Relaxed surfaces of Mn3SnBi (Pnma)

Miller indices refer to the conventional cell with roughly a = 7.8 Å, b = 5.8 Å, c = 8.9 Å. A slab's termination, or an adsorbate's site, needn't be the most stable one. Unless it was free, the lattice is the bulk crystal's, which may come from another functional.

A (011) slab with O added as an adsorbate (8 Bi, 24 Mn, 1 O and 8 Sn atoms), relaxed in RPBE with the first 24 atoms held:
41
Lattice="7.8002 0 0 0 10.4775 0 0 0 22.9506" pbc="T T F"
Bi 0.707 1.351 5.744
Bi 3.193 6.589 5.744
Mn 1.557 4.156 6.315
Mn 2.343 9.394 6.314
Sn 4.445 3.007 7.158
Sn 7.255 8.246 7.159
Mn 6.095 0.517 7.268
Mn 5.606 5.755 7.267
Mn 7.111 3.163 7.382
Mn 4.589 8.402 7.382
Mn 1.838 2.403 8.332
Mn 3.109 5.121 8.286
Mn 2.062 7.642 8.332
Mn 0.792 10.359 8.286
Sn 3.539 0.157 8.609
Sn 0.361 5.396 8.609
Mn 5.762 4.297 9.622
Mn 5.938 9.536 9.622
Bi 7.071 1.767 9.823
Bi 4.63 7.006 9.823
Bi 3.171 3.472 10.628
Bi 0.729 8.71 10.628
Mn 1.862 0.941 10.828
Mn 2.038 6.18 10.828
Sn 4.274 10.336 11.645
Sn 7.416 5.096 11.832
Mn 4.691 5.367 12.13
Mn 5.949 8.11 12.119
Mn 7.02 0.101 12.238
Mn 5.663 2.778 12.196
Mn 0.701 7.35 13.085
Mn 3.126 2.082 13.22
Sn 0.458 2.328 13.214
Mn 2.18 4.753 13.172
Sn 3.366 7.481 13.23
Mn 1.888 10.031 13.454
Mn 6.253 6.359 14.113
Mn 5.178 0.803 14.212
O 3.299 0.597 14.443
Bi 4.566 4.04 14.681
Bi 7.122 9.112 14.761

A (011) slab with CO added as an adsorbate (8 Bi, 1 C, 24 Mn, 1 O and 8 Sn atoms, net moment 2.4 μB), relaxed in RPBE with the first 24 atoms held:
42
Lattice="7.8002 0 0 0 10.4775 0 0 0 22.9506" pbc="T T F"
Bi 0.707 1.351 5.744
Bi 3.193 6.589 5.744
Mn 1.557 4.156 6.315
Mn 2.343 9.394 6.314
Sn 4.445 3.007 7.158
Sn 7.255 8.246 7.159
Mn 6.095 0.517 7.268
Mn 5.606 5.755 7.267
Mn 7.111 3.163 7.382
Mn 4.589 8.402 7.382
Mn 1.838 2.403 8.332
Mn 3.109 5.121 8.286
Mn 2.062 7.642 8.332
Mn 0.792 10.359 8.286
Sn 3.539 0.157 8.609
Sn 0.361 5.396 8.609
Mn 5.762 4.297 9.622
Mn 5.938 9.536 9.622
Bi 7.071 1.767 9.823
Bi 4.63 7.006 9.823
Bi 3.171 3.472 10.628
Bi 0.729 8.71 10.628
Mn 1.862 0.941 10.828
Mn 2.038 6.18 10.828
Sn 7.416 5.111 11.833
Sn 4.286 10.38 11.776
Mn 5.677 2.84 12.086
Mn 4.675 5.37 12.142
Mn 5.947 8.114 12.107
Mn 7.042 0.114 12.187
Mn 2.204 4.727 13.146
Mn 0.682 7.34 13.077
Mn 3.093 1.863 13.228
Sn 0.517 2.329 13.198
Sn 3.348 7.496 13.24
Mn 1.757 10.012 13.205
Mn 5.424 1.112 14.101
Mn 6.206 6.357 14.106
Bi 4.544 3.896 14.63
Bi 7.077 9.139 14.7
C 2.962 1.007 14.791
O 2.864 0.516 15.877

A (011) slab with CO added as an adsorbate (8 Bi, 1 C, 24 Mn, 1 O and 8 Sn atoms, net moment 2.3 μB), relaxed in RPBE with the first 24 atoms held:
42
Lattice="7.8002 0 0 0 10.4775 0 0 0 22.9506" pbc="T T F"
Bi 0.707 1.351 5.744
Bi 3.193 6.589 5.744
Mn 1.557 4.156 6.315
Mn 2.343 9.394 6.314
Sn 4.445 3.007 7.158
Sn 7.255 8.246 7.159
Mn 6.095 0.517 7.268
Mn 5.606 5.755 7.267
Mn 7.111 3.163 7.382
Mn 4.589 8.402 7.382
Mn 1.838 2.403 8.332
Mn 3.109 5.121 8.286
Mn 2.062 7.642 8.332
Mn 0.792 10.359 8.286
Sn 3.539 0.157 8.609
Sn 0.361 5.396 8.609
Mn 5.762 4.297 9.622
Mn 5.938 9.536 9.622
Bi 7.071 1.767 9.823
Bi 4.63 7.006 9.823
Bi 3.171 3.472 10.628
Bi 0.729 8.71 10.628
Mn 1.862 0.941 10.828
Mn 2.038 6.18 10.828
Sn 7.424 5.101 11.893
Sn 4.257 10.326 11.868
Mn 7.006 0.132 12.15
Mn 5.728 2.863 12.085
Mn 6 8.111 12.082
Mn 4.689 5.345 12.17
Mn 3.209 2.1 13.083
Mn 2.26 4.702 13.154
Mn 0.703 7.31 13.168
Mn 1.686 9.962 13.192
Sn 0.537 2.248 13.288
Sn 3.436 7.493 13.359
Mn 5.493 1.179 14.118
Mn 6.078 6.462 14.063
Bi 4.683 3.957 14.695
Bi 7.027 9.199 14.699
C 7.264 5.96 15.383
O 0.159 5.644 16.275

A (011) slab (8 Bi, 24 Mn and 8 Sn atoms), relaxed in RPBE with the first 24 atoms held:
40
Lattice="7.8002 0 0 0 10.4775 0 0 0 22.9506" pbc="T T F"
Bi 0.707 1.351 5.744
Bi 3.193 6.589 5.744
Mn 1.557 4.156 6.315
Mn 2.343 9.394 6.314
Sn 4.445 3.007 7.158
Sn 7.255 8.246 7.159
Mn 6.095 0.517 7.268
Mn 5.606 5.755 7.267
Mn 7.111 3.163 7.382
Mn 4.589 8.402 7.382
Mn 1.838 2.403 8.332
Mn 3.109 5.121 8.286
Mn 2.062 7.642 8.332
Mn 0.792 10.359 8.286
Sn 3.539 0.157 8.609
Sn 0.361 5.396 8.609
Mn 5.762 4.297 9.622
Mn 5.938 9.536 9.622
Bi 7.071 1.767 9.823
Bi 4.63 7.006 9.823
Bi 3.171 3.472 10.628
Bi 0.729 8.71 10.628
Mn 1.862 0.941 10.828
Mn 2.038 6.18 10.828
Sn 7.437 5.087 11.841
Sn 4.26 10.323 11.836
Mn 5.745 2.833 12.128
Mn 5.961 8.074 12.122
Mn 7.009 0.117 12.167
Mn 4.689 5.358 12.168
Mn 3.211 2.077 13.07
Mn 0.693 7.317 13.071
Mn 2.197 4.725 13.184
Mn 1.705 9.962 13.184
Sn 0.547 2.233 13.287
Sn 3.356 7.474 13.294
Mn 5.445 1.07 14.134
Mn 6.244 6.317 14.136
Bi 4.608 3.884 14.709
Bi 7.093 9.124 14.711
